Relaxed surfaces of Ir3AlSi3 (P41212)

Miller indices refer to the conventional cell with roughly a = 5.5 Å, c = 13.8 Å. A slab's termination, or an adsorbate's site, needn't be the most stable one. Unless it was free, the lattice is the bulk crystal's, which may come from another functional.

A (103) slab (12 Al, 36 Ir and 36 Si atoms), relaxed in r2SCAN with the first 34 atoms held:
84
Lattice="5.5486 0 0 0 21.5471 0 0 0 24.7688" pbc="T T F"
Al 0.368 12.69 10.416
Si 3.258 1.827 10.49
Si 5.003 9.59 10.562
Si 2.229 20.674 10.683
Si 0.484 6.89 10.756
Al 3.142 17.574 10.829
Si 5.467 3.615 11.045
Si 2.856 14.574 11.27
Si 2.29 11.205 11.637
Al 5.18 0.342 11.71
Ir 1.402 8.966 11.744
Ir 4.146 19.627 11.837
Ir 4.249 5.512 11.888
Ir 1.3 16.15 12
Ir 1.46 1.991 12.087
Ir 4.088 12.741 12.107
Si 0.545 18.346 12.22
Si 3.319 7.631 12.549
Ir 4.235 2.439 12.681
Ir 1.314 13.236 12.662
Ir 4.074 9.827 12.769
Ir 1.372 6.351 12.931
Ir 1.475 20.465 12.88
Ir 4.177 17.011 13.024
Al 2.406 4.088 13.059
Si 5.065 14.772 13.132
Si 0.082 11.404 13.499
Si 2.693 0.815 13.724
Al 0.368 8.403 13.939
Si 3.258 19.087 14.013
Si 5.003 5.303 14.086
Si 2.229 16.387 14.206
Si 0.484 2.603 14.279
Al 3.142 13.287 14.353
Si 2.65 4.417 7.424
Si 5.376 11.895 7.746
Al 2.704 0.943 7.762
Si 2.977 18.985 8.02
Al 5.235 4.851 8.086
Si 0.427 8.336 8.061
Si 2.362 15.582 8.264
Ir 1.379 13.475 8.422
Ir 4.21 9.91 8.457
Ir 4.119 2.758 8.556
Ir 1.565 6.262 8.633
Ir 1.32 20.517 8.591
Si 0.373 1.17 8.662
Ir 4.154 17.06 8.685
Si 3.167 12.009 8.989
Ir 4.372 6.962 9.126
Ir 1.358 17.623 9.095
Ir 1.418 3.224 9.257
Ir 1.349 10.596 9.329
Ir 4.025 14.165 9.27
Ir 4.195 21.341 9.458
Al 2.511 8.4 9.607
Si 5.113 19.103 9.579
Si 0.308 15.548 9.734
Si 3.08 4.925 9.92
Si 0.306 21.052 14.849
Si 3.083 10.429 15.034
Si 2.339 6.874 15.19
Al 5.285 17.577 15.162
Ir 1.42 4.636 15.311
Ir 4.123 15.381 15.44
Ir 4.192 1.206 15.511
Ir 1.251 11.812 15.499
Ir 1.598 19.016 15.643
Ir 4.132 8.354 15.674
Si 0.393 13.968 15.78
Si 3.148 3.26 16.107
Ir 1.38 8.917 16.084
Ir 4.34 19.715 16.136
Ir 1.345 1.673 16.213
Ir 4.094 5.46 16.178
Ir 4.153 12.502 16.346
Ir 1.436 16.067 16.312
Si 5.137 10.395 16.505
Si 0.203 6.992 16.749
Si 3.202 17.641 16.708
Al 2.461 21.126 16.683
Al 5.478 3.487 17.007
Si 2.602 14.082 17.023
Si 5.424 0.013 17.345

A (103) slab (12 Al, 36 Ir and 36 Si atoms), relaxed in r2SCAN with the first 34 atoms held:
84
Lattice="5.5486 0 0 0 21.5471 0 0 0 25.0106" pbc="T T F"
Al 0.368 4.117 10.537
Si 3.258 14.801 10.611
Si 5.003 1.017 10.683
Si 2.229 12.101 10.804
Si 0.484 19.864 10.877
Al 3.142 9.001 10.95
Si 5.467 16.59 11.166
Si 2.856 6.001 11.391
Si 2.29 2.632 11.758
Al 5.18 13.316 11.831
Ir 1.402 0.393 11.865
Ir 4.146 11.054 11.958
Ir 4.249 18.486 12.009
Ir 1.3 7.577 12.121
Ir 4.088 4.168 12.228
Ir 1.46 14.965 12.208
Si 0.545 9.773 12.341
Si 3.319 20.605 12.669
Ir 1.314 4.664 12.783
Ir 4.235 15.414 12.802
Ir 4.074 1.254 12.89
Ir 1.475 11.892 13.001
Ir 4.177 8.438 13.145
Ir 1.372 19.325 13.052
Al 2.406 17.062 13.179
Si 5.065 6.199 13.253
Si 0.082 2.831 13.62
Si 2.693 13.789 13.845
Si 3.258 10.515 14.134
Al 0.368 21.378 14.06
Si 5.003 18.277 14.206
Si 2.229 7.815 14.327
Si 0.484 15.577 14.4
Al 3.142 4.714 14.474
Si 5.529 6.803 7.532
Si 0.001 3.074 7.585
Si 2.957 10.399 7.953
Al 2.677 14.037 8.017
Al 5.357 17.826 8.345
Si 0.452 21.331 8.267
Ir 1.264 4.854 8.407
Si 2.32 6.953 8.473
Ir 4.238 1.347 8.555
Ir 4.154 8.465 8.685
Ir 1.332 11.909 8.735
Ir 4.273 15.714 8.799
Si 0.413 14.098 8.925
Ir 1.6 19.324 8.894
Si 3.218 3.436 9.003
Ir 1.365 9.017 9.092
Ir 4.361 19.932 9.262
Ir 4.047 5.59 9.404
Ir 1.475 16.151 9.391
Ir 1.362 2.06 9.457
Ir 4.182 12.747 9.57
Si 5.099 10.508 9.67
Al 2.552 21.441 9.743
Si 3.202 17.814 9.82
Si 0.11 7.156 10.142
Si 2.885 1.676 14.869
Si 0.428 12.565 15.191
Al 5.326 8.938 15.268
Si 2.325 19.87 15.341
Ir 1.407 17.632 15.441
Ir 1.272 3.241 15.607
Ir 4.136 6.771 15.554
Ir 4.249 14.228 15.62
Ir 1.586 10.447 15.749
Ir 4.139 21.361 15.918
Si 0.444 5.395 16.007
Ir 4.375 11.054 16.116
Si 3.187 16.28 16.085
Ir 1.499 14.664 16.212
Ir 1.38 0.367 16.326
Ir 4.106 18.469 16.276
Si 5.094 1.878 16.537
Ir 1.463 7.484 16.456
Ir 4.038 3.978 16.603
Si 3.226 9.048 16.743
Al 2.582 12.553 16.666
Al 5.451 16.341 16.993
Si 0.183 19.979 17.057
Si 2.775 5.757 17.426
Si 2.754 2.028 17.479

A (110) slab (12 Al, 36 Ir and 36 Si atoms), relaxed in r2SCAN:
84
Lattice="7.8469 0 0 0 13.6819 0 0 0 26.9767" pbc="T T F"
Si 2.241 6.544 7.426
Si 5.606 7.138 7.426
Ir 4.121 5.254 7.907
Ir 0 6.841 7.891
Ir 3.726 8.428 7.907
Si 6.497 4.924 8.05
Si 1.35 8.758 8.05
Si 0 0 8.894
Si 3.136 3.255 9.375
Ir 1.732 5.145 9.422
Ir 6.115 8.537 9.422
Si 4.71 10.426 9.375
Ir 1.807 1.193 9.648
Al 0.266 3.131 9.624
Ir 5.613 3.507 9.636
Al 3.923 6.841 9.642
Ir 2.234 10.175 9.636
Al 7.58 10.551 9.624
Ir 6.04 12.489 9.648
Al 3.923 0 9.672
Si 0 6.841 10.228
Si 6.059 1.421 10.782
Si 1.788 12.261 10.782
Si 5.401 5.081 11.337
Si 2.446 8.601 11.337
Ir 3.86 2.106 11.426
Ir 3.987 11.576 11.426
Ir 0 0 11.526
Ir 7.774 4.837 11.544
Ir 0.073 8.845 11.544
Si 2.378 4.978 11.703
Si 5.469 8.704 11.703
Si 1.653 1.552 12.022
Ir 3.923 6.841 11.965
Si 6.194 12.13 12.022
Si 3.923 0 12.612
Al 0 6.841 12.963
Ir 5.867 1.379 13.32
Ir 1.98 12.303 13.32
Ir 1.817 3.42 13.488
Al 4.418 3.42 13.488
Si 7.188 3.42 13.488
Si 0.659 10.261 13.488
Al 3.429 10.261 13.488
Ir 6.03 10.261 13.488
Ir 5.867 5.462 13.656
Ir 1.98 8.22 13.656
Al 0 0 14.013
Si 3.923 6.841 14.365
Ir 3.923 0 15.012
Si 1.653 5.289 14.954
Si 6.194 8.393 14.954
Si 2.378 1.863 15.274
Si 5.469 11.819 15.274
Ir 7.774 2.004 15.433
Ir 0.073 11.678 15.433
Ir 0 6.841 15.451
Si 5.401 1.76 15.64
Ir 3.86 4.735 15.551
Ir 3.987 8.947 15.551
Si 2.446 11.922 15.64
Si 6.059 5.42 16.195
Si 1.788 8.262 16.195
Si 0 0 16.749
Al 3.923 0 17.334
Ir 5.613 3.334 17.34
Ir 1.807 5.648 17.328
Al 3.923 6.841 17.305
Ir 6.04 8.034 17.328
Ir 2.234 10.348 17.34
Al 0.266 3.71 17.353
Al 7.58 9.971 17.353
Ir 1.732 1.696 17.554
Si 3.136 3.585 17.602
Si 4.71 10.096 17.602
Ir 6.115 11.986 17.554
Si 0 6.841 18.083
Si 6.497 1.917 18.927
Si 1.35 11.765 18.927
Ir 0 0 19.085
Ir 4.121 1.587 19.07
Ir 3.726 12.095 19.07
Si 2.241 0.297 19.551
Si 5.606 13.385 19.551

A (102) slab (12 Al, 36 Ir and 36 Si atoms), relaxed in r2SCAN with the first 28 atoms held:
84
Lattice="5.5486 0 0 0 17.6165 0 0 0 26.7936" pbc="T T F"
Si 2.856 12.411 11.469
Si 0.545 16.297 11.646
Si 5.003 7.386 11.773
Ir 1.475 0.889 11.869
Ir 1.3 14.101 11.869
Si 2.693 2.916 12.316
Si 0.484 4.779 12.503
Si 2.29 9.183 12.503
Ir 4.088 10.782 12.656
Ir 4.177 15.15 12.701
Ir 1.402 7.011 13.056
Ir 1.314 11.379 13.101
Si 5.065 12.978 13.254
Si 3.258 17.382 13.254
Si 5.467 1.629 13.441
Ir 4.249 3.656 13.888
Ir 4.074 8.06 13.888
Si 2.229 14.775 13.984
Si 3.319 5.864 14.111
Si 0.082 9.751 14.288
Ir 1.372 4.686 14.742
Al 3.142 11.767 14.747
Al 5.18 16.171 14.747
Ir 1.46 0.245 14.787
Ir 4.235 0.804 15.279
Al 2.406 2.495 15.319
Al 0.368 6.899 15.319
Ir 4.146 13.98 15.324
Si 0.482 2.298 7.493
Si 3.037 16.309 7.508
Si 5.509 12.37 7.602
Ir 1.505 4.389 7.743
Ir 1.223 0.108 7.81
Si 2.294 6.642 8.238
Si 0.482 8.363 8.19
Ir 4.139 1.054 8.298
Ir 4.091 14.274 8.25
Si 2.308 12.685 8.389
Ir 1.316 14.807 8.394
Ir 1.302 10.581 8.731
Si 3.227 3.256 8.874
Si 5.122 16.46 8.873
Si 0.186 5.4 9.303
Ir 4.223 7.244 9.545
Si 3.295 9.424 9.509
Ir 4.082 11.631 9.576
Si 2.213 0.908 9.672
Si 0.044 13.444 10.007
Al 2.944 15.263 10.324
Al 5.127 2.002 10.386
Ir 1.424 8.126 10.405
Ir 1.459 3.649 10.524
Ir 4.256 4.29 10.879
Ir 4.117 17.398 10.942
Al 0.369 10.412 10.975
Al 2.462 5.96 11.059
Si 3.123 9.117 15.961
Si 5.001 3.654 16.068
Ir 1.319 10.597 16.242
Ir 1.457 15.107 16.151
Si 0.536 12.873 16.515
Si 2.738 17.011 16.682
Si 0.477 1.206 16.751
Si 2.349 5.662 16.8
Ir 4.147 11.442 16.876
Ir 4.086 7.232 17.113
Ir 1.381 3.521 17.438
Ir 1.308 7.832 17.431
Si 3.465 13.858 17.515
Si 5.117 9.464 17.761
Ir 4.07 4.408 18.018
Si 0.321 16.013 18.114
Si 0.243 5.946 18.247
Ir 4.232 0.195 18.309
Si 3.108 2.265 18.41
Si 2.288 11.64 18.357
Ir 1.472 0.621 18.729
Ir 1.483 13.867 18.711
Al 5.416 2.432 19.145
Al 3.006 8.243 19.132
Al 5.156 12.416 19.203
Ir 4.419 14.741 19.353
Al 2.481 16.114 19.526
Ir 3.881 10.402 19.569

A (213) slab (20 Al, 60 Ir and 60 Si atoms), relaxed in r2SCAN with the first 46 atoms held:
140
Lattice="12.407 0 0 -2.4814 15.576 0 0 0 24.5105" pbc="T T F"
Si 8.514 12.686 10.364
Si 9.609 4.677 10.567
Si 0.649 3.029 10.812
Al -0.747 10.792 10.766
Si 5.679 1.632 11.519
Si 1.832 11.203 11.521
Al 3.228 3.439 11.567
Ir -0.562 4.968 11.576
Ir 3.141 7.356 11.608
Al 7.28 7.352 11.6
Si -1.024 7.398 11.686
Ir 6.805 9.799 11.742
Ir -1.92 12.8 11.657
Si 5.987 15.214 11.737
Si 4.512 9.235 11.787
Al -2.317 15.26 11.822
Ir 1.822 15.256 11.815
Ir 8.084 2.081 11.869
Ir 0.574 9.153 12.11
Ir 1.907 1.421 12.213
Ir 4.225 11.584 12.222
Si 10.377 1.737 12.32
Ir 5.701 3.833 12.291
Ir 9.378 6.227 12.334
Si 9.209 9.85 12.309
Si 1.411 5.991 12.375
Si 0.317 13.489 12.449
Ir 7.992 14.034 12.368
Si 3.551 13.871 12.544
Si 4.646 5.863 12.747
Al 6.697 11.978 12.946
Si 8.094 4.214 12.991
Si 0.717 2.818 13.699
Al 10.672 4.625 13.746
Si 9.276 12.389 13.701
Ir 6.883 6.154 13.756
Al 2.317 8.538 13.78
Ir 10.585 8.542 13.788
Ir 5.524 13.986 13.837
Si 3.506 0.824 13.916
Si 6.42 8.584 13.865
Ir 1.842 10.985 13.922
Al 7.609 0.87 14.002
Ir 11.747 0.866 13.994
Ir 3.121 3.266 14.049
Si -0.451 10.42 13.966
Si 2.258 6.796 6.941
Si 1.006 14.646 7.171
Al 5.057 5.212 7.277
Ir 0.642 5.187 7.415
Al 7.57 12.512 7.415
Al -1.265 15.566 7.449
Si 8.923 4.699 7.488
Ir 4.335 7.447 7.455
Si 0.046 7.619 7.456
Si 3.86 13.053 7.537
Ir 9.384 2.257 7.621
Ir 8.077 9.923 7.637
Ir -0.658 13.047 7.593
Ir 3.178 15.245 7.566
Ir 10.474 6.4 7.931
Si 6.819 7.855 7.937
Ir 1.793 9.168 7.904
Si 8.134 0.143 8.037
Ir 3.268 1.391 8.032
Ir 6.866 3.82 8.014
Si 11.174 3.87 7.99
Si 9.866 11.636 8.006
Ir 5.503 11.555 8.057
Si 2.107 3.504 8.241
Si 0.846 11.347 8.204
Ir 9.199 14.172 8.224
Si 5.593 1.877 8.468
Al 4.194 9.565 8.631
Si 10.567 0.57 8.938
Si 9.315 8.272 8.967
Ir 4.324 3.822 9.245
Ir 8.08 6.237 9.398
Si 6.713 10.04 9.441
Ir 2.972 11.573 9.406
Al 8.063 2.401 9.546
Al -0.146 6.116 9.535
Si 3.883 6.241 9.474
Ir -0.738 8.525 9.582
Al 2.609 14.081 9.646
Ir 6.735 14.139 9.597
Ir 0.557 0.827 9.708
Si -1.401 14.022 9.666
Ir 5.555 7.879 9.994
Ir 6.849 0.229 10.063
Ir 10.698 2.66 10.128
Si 6.243 4.959 10.126
Si 1.791 8.808 10.132
Ir 9.261 10.462 10.087
Si 2.916 0.697 10.161
Ir 1.951 4.983 10.206
Si 5.129 12.498 10.176
Ir 0.572 12.789 10.217
Ir 9.337 2.647 14.398
Si 5.421 2.696 14.387
Ir 8.092 10.345 14.357
Ir 0.768 5.031 14.531
Si 9.04 6.914 14.495
Si 4.413 11.291 14.47
Ir -0.704 12.754 14.485
Si 7.842 14.645 14.622
Ir 3.058 15.268 14.638
Ir 4.573 7.227 14.892
Si -0.35 7.029 15.04
Al 1.714 13.181 15.306
Si -1.82 14.791 15.288
Si 3.151 5.289 15.42
Al 5.97 5.302 15.915
Ir 1.9 7.431 15.871
Ir 5.683 9.804 15.862
Ir 0.453 15.299 15.878
Ir 9.228 12.698 15.992
Si 4.358 13.594 15.954
Ir 6.956 2.097 16.101
Al 9.195 8.945 16.08
Si 1.367 9.902 16.054
Si 7.008 11.696 16.058
Si 8.315 3.984 16.212
Ir 10.61 4.727 16.184
Si 10.636 2.107 16.327
Al 2.502 2.19 16.257
Si -1.395 11.197 16.274
Ir 4.514 3.488 16.436
Si 0.225 3.558 16.43
Ir -0.741 8.945 16.417
Si 3.58 8.98 16.436
Ir 3.21 11.429 16.35
Si 6.463 7.74 16.536
Ir 6.719 13.986 16.48
Si 4.861 1.039 16.555
Ir 0.359 1.201 16.601
Ir 8.317 6.364 16.563
Si 8.724 0.718 16.764
Si 10.576 6.936 17.167
Al 8.891 14.883 17.316
